Relaxed surfaces of SrCu3Sn4O12 (Im-3)

Miller indices refer to the conventional cell with roughly a = 7.7 Å. A slab's termination, or an adsorbate's site, needn't be the most stable one. Unless it was free, the lattice is the bulk crystal's, which may come from another functional.

A (100) slab (9 Cu, 36 O, 12 Sn and 3 Sr atoms, net moment 7 μB), relaxed in r2SCAN with the first 20 atoms held:
60
Lattice="7.6955 0 0 0 7.6955 0 0 0 25.6155" pbc="T T F"
O 1.465 3.848 11.548
O 6.23 3.848 11.548
O 0 1.328 11.685
O 0 6.368 11.685
Sn 1.924 1.924 12.144
Sn 5.772 1.924 12.144
Sn 1.924 5.772 12.144
Sn 5.772 5.772 12.144
O 3.848 2.52 12.603
O 3.848 5.175 12.603
O 2.383 0 12.74
O 5.313 0 12.74
Sr 0 0 14.068
Cu 3.848 0 14.068
O 1.328 2.383 14.068
O 6.368 2.383 14.068
Cu 0 3.848 14.068
Cu 3.848 3.848 14.068
O 1.328 5.313 14.068
O 6.368 5.313 14.068
O 2.128 0 7.499
O 5.567 0 7.497
O 3.847 2.409 7.939
O 3.847 5.287 7.939
Sn 1.971 1.793 8.335
Sn 5.724 1.793 8.334
Sn 1.971 5.902 8.335
Sn 5.724 5.903 8.334
O 1.497 3.848 8.686
O 6.198 3.848 8.684
O 0 1.48 8.871
O 0 6.216 8.871
Sr 3.849 3.848 10.123
Cu 7.693 3.848 10.086
Cu 0.001 0 10.227
Cu 3.849 0 10.314
O 2.515 1.425 10.255
O 5.181 1.426 10.254
O 2.515 6.27 10.255
O 5.181 6.27 10.254
O 2.371 0 15.341
O 5.363 0 15.329
O 3.868 2.502 15.453
O 3.868 5.194 15.453
Sn 2.008 1.945 15.952
Sn 2.008 5.751 15.952
Sn 5.722 1.868 16.055
Sn 5.722 5.827 16.055
O 0.028 1.404 16.469
O 0.028 6.291 16.469
O 1.824 3.848 16.809
O 5.924 3.848 16.813
Cu 0.019 3.848 17.108
Cu 0.844 0 17.573
Cu 3.727 0 17.879
O 2.346 1.274 17.902
O 4.927 1.418 17.872
O 4.927 6.277 17.872
O 2.346 6.422 17.902
Sr 3.89 3.848 18.131

A (100) slab (9 Cu, 36 O, 12 Sn and 3 Sr atoms, net moment 1 μB), relaxed in r2SCAN:
60
Lattice="7.6955 0 0 0 7.6955 0 0 0 26.9432" pbc="T T F"
Sn 5.323 2.207 7.755
Sn 2.373 5.488 7.755
O 5.217 0.268 8.258
O 2.478 7.428 8.258
O 3.556 2.628 8.568
O 4.14 5.067 8.568
Sr 0 0 9.257
Cu 3.848 0 9.498
O 1.087 2.363 9.727
O 6.303 2.593 9.661
Cu 0 3.848 9.742
O 1.393 5.102 9.661
O 6.608 5.333 9.727
Cu 3.848 3.848 9.827
O 5.299 0.019 10.848
O 2.397 7.676 10.848
O 3.822 2.543 11.194
O 3.873 5.152 11.194
Sn 1.874 1.909 11.517
Sn 5.821 5.786 11.517
Sn 5.778 1.908 11.56
Sn 1.918 5.787 11.56
O 7.674 1.278 12.083
O 0.022 6.418 12.083
O 6.241 3.834 12.177
O 1.454 3.861 12.177
Cu 0 0 13.472
Cu 3.848 0 13.472
O 2.503 1.435 13.45
O 5.193 1.435 13.493
Cu 0 3.848 13.472
Sr 3.848 3.848 13.472
O 2.503 6.26 13.493
O 5.193 6.26 13.45
O 1.454 3.834 14.766
O 6.241 3.861 14.766
O 0.022 1.278 14.86
O 7.674 6.418 14.86
Sn 1.918 1.908 15.384
Sn 5.821 1.909 15.426
Sn 1.874 5.786 15.426
Sn 5.778 5.787 15.384
O 3.873 2.543 15.749
O 3.822 5.152 15.749
O 2.397 0.019 16.095
O 5.299 7.676 16.095
Cu 3.848 3.848 17.116
O 6.608 2.363 17.216
Cu 0 3.848 17.201
O 1.087 5.333 17.216
O 1.393 2.593 17.282
O 6.303 5.102 17.282
Cu 3.848 0 17.445
Sr 0 0 17.686
O 4.14 2.628 18.375
O 3.556 5.067 18.375
O 2.478 0.268 18.685
O 5.217 7.428 18.685
Sn 2.373 2.207 19.188
Sn 5.323 5.488 19.188

A (110) slab (6 Cu, 24 O, 8 Sn and 2 Sr atoms, net moment 6 μB), relaxed in r2SCAN with the first 16 atoms held:
40
Lattice="6.6645 0 0 -2.2215 6.2833 0 0 0 25.537" pbc="T T F"
O 1.612 3.572 11.262
Sn 1.111 1.571 11.36
Cu 4.443 1.571 11.36
Cu 0 4.712 11.36
Sn 3.332 4.712 11.36
O -1.612 5.853 11.457
O -0.609 2.057 12.396
O 2.301 6.172 12.396
O 2.142 1.403 13.142
O 3.834 3.796 13.142
O -0.079 4.769 13.334
Sr 0 0 14.08
Sn 3.332 0 14.08
Sn -1.111 3.142 14.08
Cu 2.221 3.142 14.08
O 4.522 1.515 14.826
O 1.767 0.591 7.712
O 4.475 4.42 7.712
O 4.372 1.621 7.966
Sr 2.338 3.059 8.422
Cu -2.085 6.187 8.498
Sn 3.344 0.057 8.75
Sn 5.504 3.111 8.75
O 0.259 4.53 9.289
O 0.159 1.728 9.48
O 2.867 5.557 9.48
O 2.843 1.069 10.419
O 4.383 3.247 10.419
O 0.622 2.494 14.954
O 2.299 4.866 14.954
O 2.096 0.167 15.797
O 4.984 4.251 15.797
O 6.167 0.352 16.839
Sn 1.13 1.712 16.768
Sn 3.205 4.647 16.768
Cu 0.007 4.708 16.839
Cu 4.596 1.462 16.872
O 3.011 2.583 17.102
O -0.077 2.965 17.664
O 1.622 5.368 17.664

A (310) slab (15 Cu, 60 O, 20 Sn and 5 Sr atoms, net moment 11 μB), relaxed in r2SCAN with the first 32 atoms held:
100
Lattice="7.6955 0 0 -3.8477 12.1676 0 0 0 27.5676" pbc="T T F"
O 0 3.026 11.771
O -1.465 10.994 11.77
O 1.465 10.994 11.77
O 3.848 7.054 11.856
Cu 0 1.217 12.567
Cu 3.848 1.217 12.567
Sn -1.924 7.301 12.567
Sn 1.924 7.301 12.567
O 0 7.547 13.278
O 2.383 3.607 13.364
O 5.313 3.607 13.364
O 3.848 11.575 13.363
O -2.52 8.981 13.611
O 2.52 8.981 13.611
Sr 0 4.867 13.784
Cu 3.848 4.867 13.784
Sn -1.924 10.951 13.784
Sn 1.924 10.951 13.784
O 2.52 0.753 13.957
O 5.175 0.753 13.957
O 2.383 6.127 14.204
O 5.313 6.127 14.204
O 0 10.327 14.204
O 0 2.187 14.29
Sn 1.924 2.434 15.001
Sn 5.772 2.434 15.001
Cu 0 8.517 15.001
Cu 3.848 8.517 15.001
O 3.848 2.68 15.711
O 0 6.708 15.797
O -2.383 10.908 15.797
O 2.383 10.908 15.797
Sn 6.058 4.919 7.665
O 0.035 8.776 8.09
O 4.139 5.085 8.209
O 6.356 1.272 8.549
O 1.401 1.241 8.562
Sr 3.56 2.645 8.623
Cu 0.042 10.591 8.555
O -1.929 10.416 8.939
Cu 0.052 2.403 8.984
O -1.135 6.479 8.963
Sn -1.785 8.39 9.016
Sn 1.858 8.365 9.015
O 2 10.398 8.957
O 3.914 7.961 9.102
O 1.598 6.402 9.177
O 3.864 0.121 9.313
O 6.402 3.671 9.338
O 1.386 3.62 9.386
Cu 3.754 5.971 9.852
Sn 1.911 0.054 10.092
Sn 5.808 0.11 10.067
Cu 0.128 5.999 10.241
O 3.844 4.231 10.789
O 0.009 0.068 10.861
O -1.435 8.49 10.982
O 1.452 8.508 10.995
O 2.506 1.636 11.259
O 5.224 1.666 11.272
Sn 1.929 3.58 11.332
Sn 5.765 3.617 11.308
Sr 3.836 9.743 11.396
Cu 0.009 9.772 11.436
O -1.272 5.607 11.506
O 1.307 5.572 11.607
O 1.304 4.161 15.975
O -1.281 4.126 16.1
Cu -3.839 12.147 16.129
Sn 1.915 6.141 16.25
Sr 0.009 12.144 16.225
Sn -1.929 6.103 16.271
O -2.482 8.05 16.312
O 2.509 8.077 16.308
O 1.459 1.203 16.57
O 6.263 1.231 16.589
O 0.01 9.549 16.721
O 3.823 5.493 16.839
Cu 0.144 3.675 17.349
Sn -2.013 9.694 17.432
Sn 2.039 9.721 17.417
Cu 3.728 3.729 17.827
O 1.373 6.278 18.229
O 3.86 9.619 18.241
O -1.362 6.258 18.299
O 1.648 3.265 18.378
O 3.945 1.831 18.536
O -1.356 11.468 18.485
O 1.428 11.453 18.505
Sn 5.959 1.235 18.575
Sn 1.836 1.251 18.564
O 6.582 3.212 18.638
Cu 0.036 7.479 18.625
Sr 3.607 7.114 18.93
O 1.301 8.742 19.112
O -1.212 8.774 19.131
Cu 0.03 10.296 19.234
O 0.052 0.717 19.288
O 4.19 4.707 19.413
Sn 6.126 4.808 19.903

A (211) slab (12 Cu, 48 O, 16 Sn and 4 Sr atoms, net moment 10 μB), relaxed in r2SCAN with the first 30 atoms held:
80
Lattice="6.6645 0 0 0 10.883 0 0 0 27.5359" pbc="T T F"
O 0.079 9.944 11.495
O 6.055 7.126 11.814
O 0.609 4.503 12.244
O 2.831 2.624 12.468
O 0.079 1.685 12.787
Sr 2.221 0 12.898
Sn 5.554 0 12.898
Cu 2.221 5.442 12.898
Sn 5.554 5.442 12.898
O 4.364 9.198 13.01
O 1.612 8.259 13.329
O 3.834 6.38 13.553
O 5.052 3.757 13.983
O 4.364 0.939 14.302
O 0.079 10.137 14.413
Cu 0 2.721 14.469
Sn 3.332 2.721 14.469
O 6.585 6.187 14.525
Cu 0 8.162 14.469
Sn 3.332 8.162 14.469
O 2.301 4.503 14.637
O 1.612 1.685 14.955
O 2.831 9.944 15.386
O 5.052 8.065 15.609
O 2.301 7.126 15.929
Sn 1.111 0 16.04
Cu 4.443 0 16.04
Sn 1.111 5.442 16.04
Sr 4.443 5.442 16.04
O 6.585 3.757 16.151
O 0.418 3.457 7.631
Sn 5.542 8.482 8.026
O 2.865 9.571 8.228
O 0.201 0.99 8.33
Cu 1.839 2.464 8.263
Sn 5.466 2.551 8.374
O 2.17 6.14 8.354
O 3.65 1.605 8.482
O 4.637 4.408 8.454
Cu 2.459 7.872 8.606
O 0.662 8.056 9.272
O 5.301 10.073 9.302
Sr 0.09 5.369 9.408
O 4.309 7.324 9.436
Sn 3.377 5.309 9.731
Sn 3.414 10.822 9.691
O 2.059 3.717 9.846
Cu 0.142 0.03 9.864
O 6.013 2.748 10.324
O 1.674 0.885 10.455
O 2.82 9.218 10.932
O 2.202 6.357 11.171
O 4.502 4.693 11.311
Sn 1.126 8.101 11.333
Cu 4.415 8.166 11.305
O 4.335 0.738 11.385
Sn 1.105 2.741 11.36
Cu 4.44 2.711 11.41
O 3.893 2.776 16.509
O 6.032 0.829 16.714
O 0.801 9.188 17.223
O 2.402 4.691 17.433
Cu 2.45 8.261 17.485
O 4.114 9.657 17.51
O 2.113 0.815 17.646
Cu 2.203 2.716 17.572
O 6.608 6.396 17.561
Sn 5.582 2.583 17.671
Sn 5.679 8.249 17.69
O 3.876 7.147 18.244
O 0.626 2.929 18.747
O 4.992 4.406 18.751
Cu 0.216 4.855 19.118
Sn 3.296 5.418 19.069
O 4.97 1.424 19.245
Sn 4.122 10.531 19.307
O 5.756 9.303 19.475
Sr 0.725 0.351 19.596
O 1.709 5.382 20.135
O 2.651 10.249 20.443
